Relaxed structures: Pmc21 InGaN2(100) [wurtzite (11-20)] on Pm-3m KTaO3(110)

2 cells of InGaN2(100) on 3 of KTaO3(110), with [001] along [1-10]; the film is strained by +3.3% and +2.1% in the plane and −1.7% along its normal. The learned potential PET-MAD placed the film on the substrate, for up to three pairs of terminations. DFT then relaxed up to 6 Å on each side of the interface, with the rest of the substrate held and the rest of the film rigid, and the same atoms of each slab alone.

The interface (28 Ga, 28 In, 21 K, 56 N, 63 O and 21 Ta atoms), relaxed in r2SCAN+rVV10:
217
Lattice="0 5.6315 0 -11.9461 0 0 0 0 56" pbc="T T F"
O -9.953 3.974 6.963
O -5.971 3.974 6.963
O -1.989 3.974 6.963
K -7.966 5.551 7.729
K -3.983 5.551 7.729
K -0.002 5.551 7.729
O -7.964 2.581 8.318
O -3.982 2.581 8.318
O 0 2.581 8.318
Ta -9.963 2.902 8.398
Ta -5.981 2.902 8.398
Ta -1.999 2.902 8.398
O -9.954 1.135 9.513
O -5.972 1.135 9.513
O -1.99 1.135 9.513
O -9.959 4.091 9.801
O -5.976 4.091 9.801
O -1.994 4.091 9.801
Ta -9.956 0.048 11.087
Ta -5.974 0.048 11.087
Ta -1.992 0.048 11.087
K -7.965 2.818 11.14
K -3.983 2.818 11.14
K -0.002 2.818 11.14
O -7.964 5.622 11.124
O -3.982 5.622 11.124
O 0 5.622 11.124
O -9.955 1.408 12.502
O -5.973 1.408 12.502
O -1.991 1.408 12.502
O -9.955 4.224 12.502
O -5.973 4.224 12.502
O -1.991 4.224 12.502
K -7.964 0 13.909
K -3.982 0 13.909
K 0 0 13.909
Ta -9.955 2.816 13.909
O -7.964 2.816 13.909
Ta -5.973 2.816 13.909
O -3.982 2.816 13.909
Ta -1.991 2.816 13.909
O 0 2.816 13.909
O -9.955 1.408 15.317
O -5.973 1.408 15.317
O -1.991 1.408 15.317
O -9.955 4.224 15.317
O -5.973 4.224 15.317
O -1.991 4.224 15.317
Ta -9.955 0 16.725
O -7.964 0 16.725
Ta -5.973 0 16.725
O -3.982 0 16.725
Ta -1.991 0 16.725
O 0 0 16.725
K -7.964 2.816 16.725
K -3.982 2.816 16.725
K 0 2.816 16.725
O -9.955 1.408 18.133
O -5.973 1.408 18.133
O -1.991 1.408 18.133
O -9.955 4.224 18.133
O -5.973 4.224 18.133
O -1.991 4.224 18.133
K -7.964 0 19.541
K -3.982 0 19.541
K 0 0 19.541
Ta -9.955 2.816 19.541
O -7.964 2.816 19.541
Ta -5.973 2.816 19.541
O -3.982 2.816 19.541
Ta -1.991 2.816 19.541
O 0 2.816 19.541
O -1.999 1.399 20.922
O -9.955 4.23 20.913
O -9.95 1.411 20.98
O -5.962 1.416 20.979
O -5.967 4.211 20.957
O -1.997 4.205 20.977
O -7.946 0.014 22.338
Ta -5.993 0.044 22.345
K -11.904 2.801 22.327
K -7.998 2.786 22.345
K -4.001 2.82 22.306
Ta -1.994 5.609 22.337
Ta -9.964 5.608 22.415
O -3.99 5.608 22.363
O -0.001 5.609 22.358
O -1.993 1.519 23.634
O -9.848 4.071 23.649
O -6.067 4.16 23.736
O -9.966 1.258 23.891
O -5.954 1.266 23.888
O -1.98 4.412 23.873
O -3.964 2.809 24.979
Ta -2.047 2.762 25.039
O -0.008 2.81 25.032
Ta -6.004 2.917 25.098
Ta -10.046 2.855 25.234
K -4.01 0.036 25.272
K -0.158 0.06 25.318
O -7.93 2.672 25.316
K -7.974 5.541 25.295
O -10.229 4.457 26.155
O -1.843 1.597 26.44
O -5.713 4.019 26.557
N -10.041 2.006 27.395
N -2.634 4.527 27.494
N -4.386 1.709 27.696
Ga -2.696 0.825 27.918
Ga -4.323 3.619 27.876
Ga -10.008 3.918 27.958
N -8.388 4.871 27.973
Ga -8.579 1.043 28.159
In -11.379 1.037 29.17
In -1.464 3.768 29.155
N -1.52 1.548 29.343
N -11.287 4.437 29.312
In -5.388 0.945 29.354
In -7.266 3.876 29.402
N -7.435 1.712 29.505
N -5.202 4.394 29.462
N -10.242 1.813 30.89
N -2.474 4.592 30.94
Ga -2.414 0.953 31.016
N -4.199 1.78 31.004
Ga -10.313 3.822 30.992
Ga -4.266 3.768 31.042
N -8.531 4.647 31.038
Ga -8.436 0.99 31.066
In -11.302 0.972 32.636
In -5.329 0.972 32.636
N -7.438 1.582 32.635
N -1.465 1.582 32.635
In -7.377 3.798 32.633
In -1.404 3.798 32.633
N -11.244 4.392 32.634
N -5.271 4.392 32.634
Ga -8.387 0.985 34.278
Ga -2.414 0.985 34.278
N -10.179 1.807 34.279
N -4.206 1.807 34.279
Ga -10.289 3.792 34.277
Ga -4.316 3.792 34.277
N -8.498 4.624 34.276
N -2.525 4.624 34.276
In -11.302 0.972 35.922
In -5.329 0.972 35.922
N -7.438 1.582 35.921
N -1.465 1.582 35.921
In -7.377 3.798 35.919
In -1.404 3.798 35.919
N -11.244 4.392 35.92
N -5.271 4.392 35.92
Ga -8.387 0.985 37.563
Ga -2.414 0.985 37.563
N -10.179 1.807 37.565
N -4.206 1.807 37.565
Ga -10.289 3.792 37.563
Ga -4.316 3.792 37.563
N -8.498 4.624 37.562
N -2.525 4.624 37.562
In -11.302 0.972 39.208
In -5.329 0.972 39.208
N -7.438 1.582 39.207
N -1.465 1.582 39.207
In -7.377 3.798 39.205
In -1.404 3.798 39.205
N -11.244 4.392 39.206
N -5.271 4.392 39.206
Ga -8.387 0.985 40.849
Ga -2.414 0.985 40.849
Ga -10.289 3.792 40.849
Ga -4.316 3.792 40.849
N -8.498 4.624 40.848
N -2.525 4.624 40.848
N -10.179 1.807 40.85
N -4.206 1.807 40.85
In -11.302 0.972 42.494
In -5.329 0.972 42.494
N -7.438 1.582 42.492
N -1.465 1.582 42.492
In -7.377 3.798 42.491
In -1.404 3.798 42.491
N -11.244 4.392 42.492
N -5.271 4.392 42.492
Ga -8.387 0.985 44.135
Ga -2.414 0.985 44.135
N -10.179 1.807 44.136
N -4.206 1.807 44.136
Ga -10.289 3.792 44.135
Ga -4.316 3.792 44.135
N -8.498 4.624 44.134
N -2.525 4.624 44.134
In -11.3 0.976 45.765
In -5.327 0.976 45.765
N -7.441 1.578 45.768
N -1.468 1.578 45.768
In -7.375 3.794 45.76
In -1.402 3.794 45.76
N -11.234 4.392 45.766
N -5.261 4.392 45.766
Ga -8.385 0.989 47.448
Ga -2.412 0.989 47.448
Ga -10.289 3.805 47.446
Ga -4.316 3.805 47.446
N -10.171 1.816 47.46
N -4.198 1.816 47.46
N -8.503 4.631 47.458
N -2.53 4.631 47.458
In -11.451 0.861 48.891
In -5.478 0.861 48.891
In -7.223 3.676 48.886
In -1.25 3.676 48.886
N -7.419 1.625 48.998
N -1.446 1.625 48.998
N -11.258 4.442 48.991
N -5.285 4.442 48.991

The strained slab of Pmc21 InGaN2(100) [wurtzite (11-20)] alone (28 Ga, 28 In and 56 N atoms), relaxed in r2SCAN+rVV10:
112
Lattice="0 5.6315 0 -11.9461 0 0 0 0 34.56" pbc="T T F"
N -10.162 1.882 6.647
N -4.189 1.882 6.647
N -8.516 4.697 6.646
N -2.543 4.697 6.646
Ga -8.628 0.882 6.948
Ga -2.655 0.882 6.948
Ga -10.05 3.698 6.948
Ga -4.077 3.698 6.948
In -11.338 0.995 8.193
In -5.365 0.995 8.193
In -7.339 3.811 8.192
In -1.366 3.811 8.192
N -7.435 1.609 8.301
N -1.462 1.609 8.301
N -11.243 4.424 8.301
N -5.27 4.424 8.301
N -10.196 1.801 9.905
N -4.223 1.801 9.905
Ga -10.272 3.791 9.949
Ga -4.299 3.791 9.949
N -8.482 4.619 9.902
N -2.509 4.619 9.902
Ga -8.405 0.978 9.95
Ga -2.432 0.978 9.95
In -11.3 0.974 11.556
In -5.327 0.974 11.556
N -7.435 1.584 11.555
N -1.462 1.584 11.555
In -7.375 3.8 11.553
In -1.402 3.8 11.553
N -11.242 4.394 11.554
N -5.269 4.394 11.554
Ga -8.385 0.987 13.197
Ga -2.412 0.987 13.197
N -10.177 1.809 13.199
N -4.204 1.809 13.199
Ga -10.286 3.794 13.197
Ga -4.313 3.794 13.197
N -8.496 4.626 13.196
N -2.523 4.626 13.196
In -11.3 0.974 14.842
In -5.327 0.974 14.842
N -7.435 1.584 14.841
N -1.462 1.584 14.841
In -7.375 3.8 14.839
In -1.402 3.8 14.839
N -11.242 4.394 14.84
N -5.269 4.394 14.84
Ga -8.385 0.987 16.483
Ga -2.412 0.987 16.483
N -10.177 1.809 16.485
N -4.204 1.809 16.485
Ga -10.286 3.794 16.483
Ga -4.313 3.794 16.483
N -8.496 4.626 16.482
N -2.523 4.626 16.482
In -11.3 0.974 18.128
In -5.327 0.974 18.128
N -7.435 1.584 18.127
N -1.462 1.584 18.127
In -7.375 3.8 18.125
In -1.402 3.8 18.125
N -11.242 4.394 18.126
N -5.269 4.394 18.126
Ga -8.385 0.987 19.769
Ga -2.412 0.987 19.769
N -10.177 1.809 19.77
N -4.204 1.809 19.77
Ga -10.286 3.794 19.769
Ga -4.313 3.794 19.769
N -8.496 4.626 19.768
N -2.523 4.626 19.768
In -11.3 0.974 21.414
In -5.327 0.974 21.414
N -7.435 1.584 21.412
N -1.462 1.584 21.412
In -7.375 3.8 21.411
In -1.402 3.8 21.411
N -11.242 4.394 21.412
N -5.269 4.394 21.412
Ga -8.385 0.987 23.055
Ga -2.412 0.987 23.055
N -10.177 1.809 23.056
N -4.204 1.809 23.056
Ga -10.286 3.794 23.055
Ga -4.313 3.794 23.055
N -8.496 4.626 23.054
N -2.523 4.626 23.054
In -11.297 0.978 24.685
In -5.324 0.978 24.685
N -7.439 1.579 24.688
N -1.466 1.579 24.688
In -7.372 3.796 24.68
In -1.399 3.796 24.68
N -11.232 4.394 24.686
N -5.258 4.394 24.686
Ga -8.382 0.991 26.368
Ga -2.409 0.991 26.368
N -10.168 1.817 26.38
N -4.195 1.817 26.38
Ga -10.287 3.807 26.366
Ga -4.314 3.807 26.366
N -8.5 4.633 26.378
N -2.527 4.633 26.378
In -11.449 0.863 27.81
In -5.476 0.863 27.81
In -7.221 3.678 27.806
In -1.248 3.678 27.806
N -7.417 1.627 27.918
N -1.444 1.627 27.918
N -11.255 4.443 27.911
N -5.282 4.443 27.911

The interface (28 Ga, 28 In, 21 K, 56 N, 63 O and 21 Ta atoms), relaxed in r2SCAN+rVV10:
217
Lattice="0 5.6315 0 -11.9461 0 0 0 0 56" pbc="T T F"
O -9.953 3.974 6.79
O -5.971 3.974 6.79
O -1.989 3.974 6.79
K -7.966 5.551 7.556
K -3.983 5.551 7.556
K -0.002 5.551 7.556
O -7.964 2.581 8.145
O -3.982 2.581 8.145
O 0 2.581 8.145
Ta -9.963 2.902 8.225
Ta -5.981 2.902 8.225
Ta -1.999 2.902 8.225
O -9.954 1.135 9.34
O -5.972 1.135 9.34
O -1.99 1.135 9.34
O -9.959 4.091 9.628
O -5.976 4.091 9.628
O -1.994 4.091 9.628
Ta -9.956 0.048 10.913
Ta -5.974 0.048 10.913
Ta -1.992 0.048 10.913
K -7.965 2.818 10.967
K -3.983 2.818 10.967
K -0.002 2.818 10.967
O -7.964 5.622 10.951
O -3.982 5.622 10.951
O 0 5.622 10.951
O -9.955 1.408 12.328
O -5.973 1.408 12.328
O -1.991 1.408 12.328
O -9.955 4.224 12.328
O -5.973 4.224 12.328
O -1.991 4.224 12.328
K -7.964 0 13.736
K -3.982 0 13.736
K 0 0 13.736
Ta -9.955 2.816 13.736
O -7.964 2.816 13.736
Ta -5.973 2.816 13.736
O -3.982 2.816 13.736
Ta -1.991 2.816 13.736
O 0 2.816 13.736
O -9.955 1.408 15.144
O -5.973 1.408 15.144
O -1.991 1.408 15.144
O -9.955 4.224 15.144
O -5.973 4.224 15.144
O -1.991 4.224 15.144
Ta -9.955 0 16.552
O -7.964 0 16.552
Ta -5.973 0 16.552
O -3.982 0 16.552
Ta -1.991 0 16.552
O 0 0 16.552
K -7.964 2.816 16.552
K -3.982 2.816 16.552
K 0 2.816 16.552
O -9.955 1.408 17.96
O -5.973 1.408 17.96
O -1.991 1.408 17.96
O -9.955 4.224 17.96
O -5.973 4.224 17.96
O -1.991 4.224 17.96
K -7.964 0 19.368
K -3.982 0 19.368
K 0 0 19.368
Ta -9.955 2.816 19.368
O -7.964 2.816 19.368
Ta -5.973 2.816 19.368
O -3.982 2.816 19.368
Ta -1.991 2.816 19.368
O 0 2.816 19.368
O -9.971 1.373 20.743
O -5.983 4.26 20.736
O -5.977 1.437 20.785
O -1.967 1.417 20.813
O -9.96 4.166 20.82
O -1.985 4.216 20.787
K -7.847 2.788 22.127
K -0.081 2.834 22.143
Ta -9.942 5.593 22.106
O -3.958 0.04 22.164
Ta -2.008 0.079 22.22
K -4.015 2.796 22.202
O -7.992 5.619 22.215
O -0.005 5.595 22.202
Ta -5.937 5.58 22.273
O -10.015 1.488 23.434
O -5.85 4.142 23.487
O -2.115 4.155 23.581
O -5.95 1.329 23.701
O -1.971 1.33 23.73
O -9.988 4.436 23.729
Ta -9.967 2.755 24.746
O -8.016 2.824 24.775
O -11.931 2.881 24.929
K -11.837 0.122 25.027
K -8.124 0.059 25.065
Ta -1.945 3.057 25.062
Ta -6.136 2.74 25.187
K -4.042 5.61 25.283
O -3.844 2.695 25.481
O -6.265 4.387 26.026
O -9.897 1.776 26.314
O -1.776 4.441 26.271
N -6.174 1.684 26.832
In -4.426 2.657 27.748
N -0.965 1.87 27.84
In -6.391 5.42 27.824
In -10.909 2.609 27.94
N -10.721 4.72 27.917
In -0.815 5.376 27.957
N -4.495 4.681 28.153
N -7.814 4.648 29.345
N -9.527 1.775 29.447
Ga -9.682 5.403 29.372
N -3.55 1.717 29.481
Ga -1.754 2.532 29.487
N -1.847 4.504 29.602
Ga -3.6 5.365 29.617
Ga -7.92 2.75 29.69
N -6.777 2.033 31.08
In -4.629 2.64 31.1
N -10.509 4.818 31.143
In -6.713 5.435 31.099
N -0.783 1.97 31.16
In -10.658 2.61 31.151
N -4.63 4.83 31.238
In -0.677 5.396 31.153
N -9.496 1.796 32.781
N -3.523 1.796 32.781
Ga -7.704 2.618 32.779
Ga -1.731 2.618 32.779
N -7.815 4.609 32.778
N -1.842 4.609 32.778
Ga -9.605 5.442 32.779
Ga -3.632 5.442 32.779
N -6.754 2.02 34.422
N -0.781 2.02 34.422
In -10.619 2.63 34.424
In -4.646 2.63 34.424
N -10.561 4.842 34.422
N -4.588 4.842 34.422
In -6.694 5.436 34.421
In -0.721 5.436 34.421
N -9.496 1.796 36.066
N -3.523 1.796 36.066
Ga -7.704 2.618 36.065
Ga -1.731 2.618 36.065
N -7.815 4.609 36.064
N -1.842 4.609 36.064
Ga -9.605 5.442 36.065
Ga -3.632 5.442 36.065
N -6.754 2.02 37.708
N -0.781 2.02 37.708
In -10.619 2.63 37.71
In -4.646 2.63 37.71
N -10.561 4.842 37.708
N -4.588 4.842 37.708
In -6.694 5.436 37.707
In -0.721 5.436 37.707
N -9.496 1.796 39.352
N -3.523 1.796 39.352
Ga -7.704 2.618 39.351
Ga -1.731 2.618 39.351
N -7.815 4.609 39.35
N -1.842 4.609 39.35
Ga -9.605 5.442 39.351
Ga -3.632 5.442 39.351
N -6.754 2.02 40.994
N -0.781 2.02 40.994
In -10.619 2.63 40.996
In -4.646 2.63 40.996
N -10.561 4.842 40.993
N -4.588 4.842 40.993
In -6.694 5.436 40.993
In -0.721 5.436 40.993
N -9.496 1.796 42.638
N -3.523 1.796 42.638
Ga -7.704 2.618 42.637
Ga -1.731 2.618 42.637
N -7.815 4.609 42.636
N -1.842 4.609 42.636
Ga -9.605 5.442 42.637
Ga -3.632 5.442 42.637
N -6.754 2.02 44.28
N -0.781 2.02 44.28
In -10.619 2.63 44.282
In -4.646 2.63 44.282
N -10.561 4.842 44.279
N -4.588 4.842 44.279
In -6.694 5.436 44.279
In -0.721 5.436 44.279
N -9.516 1.8 45.934
N -3.543 1.8 45.934
Ga -7.722 2.626 45.882
Ga -1.749 2.626 45.882
N -7.799 4.618 45.933
N -1.826 4.618 45.933
Ga -9.592 5.442 45.882
Ga -3.619 5.442 45.882
N -6.755 1.995 47.537
N -0.782 1.995 47.537
N -10.559 4.811 47.537
N -4.586 4.811 47.537
In -10.656 2.599 47.646
In -4.683 2.599 47.646
In -6.656 5.415 47.643
In -0.683 5.415 47.643
Ga -7.943 2.704 48.891
Ga -1.97 2.704 48.891
Ga -9.37 5.52 48.892
Ga -3.397 5.52 48.892
N -9.479 1.707 49.194
N -3.506 1.707 49.194
N -7.834 4.522 49.19
N -1.861 4.522 49.19

The strained slab of Pmc21 InGaN2(100) [wurtzite (11-20)] alone (28 Ga, 28 In and 56 N atoms), relaxed in r2SCAN+rVV10:
112
Lattice="0 5.6315 0 -11.9461 0 0 0 0 34.56" pbc="T T F"
N -6.732 1.99 6.654
N -0.759 1.99 6.654
In -10.76 2.745 6.735
In -4.787 2.745 6.735
N -10.587 4.806 6.655
N -4.614 4.806 6.655
In -6.558 5.561 6.735
In -0.585 5.561 6.735
N -9.49 1.79 8.178
N -3.517 1.79 8.178
Ga -7.705 2.617 8.197
Ga -1.732 2.617 8.197
N -7.829 4.605 8.177
N -1.856 4.605 8.177
Ga -9.613 5.433 8.197
Ga -3.64 5.433 8.197
N -6.761 2.028 9.883
N -0.788 2.028 9.883
In -10.619 2.628 9.869
In -4.646 2.628 9.869
N -10.557 4.845 9.883
N -4.584 4.845 9.883
In -6.699 5.442 9.868
In -0.726 5.442 9.868
N -9.501 1.802 11.506
N -3.528 1.802 11.506
Ga -7.709 2.624 11.504
Ga -1.736 2.624 11.504
N -7.82 4.616 11.504
N -1.847 4.616 11.504
Ga -9.61 5.448 11.504
Ga -3.637 5.448 11.504
N -6.759 2.026 13.148
N -0.786 2.026 13.148
In -10.624 2.636 13.149
In -4.651 2.636 13.149
N -10.566 4.848 13.147
N -4.593 4.848 13.147
In -6.699 5.442 13.146
In -0.726 5.442 13.146
N -9.501 1.802 14.792
N -3.528 1.802 14.792
Ga -7.709 2.624 14.79
Ga -1.736 2.624 14.79
N -7.82 4.616 14.789
N -1.847 4.616 14.789
Ga -9.61 5.448 14.79
Ga -3.637 5.448 14.79
N -6.759 2.026 16.433
N -0.786 2.026 16.433
In -10.624 2.636 16.435
In -4.651 2.636 16.435
N -10.566 4.848 16.433
N -4.593 4.848 16.433
In -6.699 5.442 16.432
In -0.726 5.442 16.432
N -9.501 1.802 18.078
N -3.528 1.802 18.078
Ga -7.709 2.624 18.076
Ga -1.736 2.624 18.076
N -7.82 4.616 18.075
N -1.847 4.616 18.075
Ga -9.61 5.448 18.076
Ga -3.637 5.448 18.076
N -6.759 2.026 19.719
N -0.786 2.026 19.719
In -10.624 2.636 19.721
In -4.651 2.636 19.721
N -10.566 4.848 19.719
N -4.593 4.848 19.719
In -6.699 5.442 19.718
In -0.726 5.442 19.718
N -9.501 1.802 21.363
N -3.528 1.802 21.363
Ga -7.709 2.624 21.362
Ga -1.736 2.624 21.362
N -7.82 4.616 21.361
N -1.847 4.616 21.361
Ga -9.61 5.448 21.362
Ga -3.637 5.448 21.362
N -6.759 2.026 23.005
N -0.786 2.026 23.005
In -10.624 2.636 23.007
In -4.651 2.636 23.007
N -10.566 4.848 23.005
N -4.593 4.848 23.005
In -6.699 5.442 23.004
In -0.726 5.442 23.004
Ga -7.727 2.632 24.607
Ga -1.754 2.632 24.607
Ga -9.597 5.449 24.607
Ga -3.624 5.449 24.607
N -9.521 1.807 24.659
N -3.548 1.807 24.659
N -7.804 4.624 24.658
N -1.831 4.624 24.658
N -6.76 2.001 26.262
N -0.787 2.001 26.262
N -10.564 4.817 26.262
N -4.591 4.817 26.262
In -10.661 2.605 26.371
In -4.688 2.605 26.371
In -6.661 5.421 26.368
In -0.688 5.421 26.368
Ga -7.948 2.711 27.616
Ga -1.975 2.711 27.616
Ga -9.375 5.526 27.617
Ga -3.402 5.526 27.617
N -9.484 1.713 27.92
N -3.511 1.713 27.92
N -7.839 4.529 27.915
N -1.866 4.529 27.915
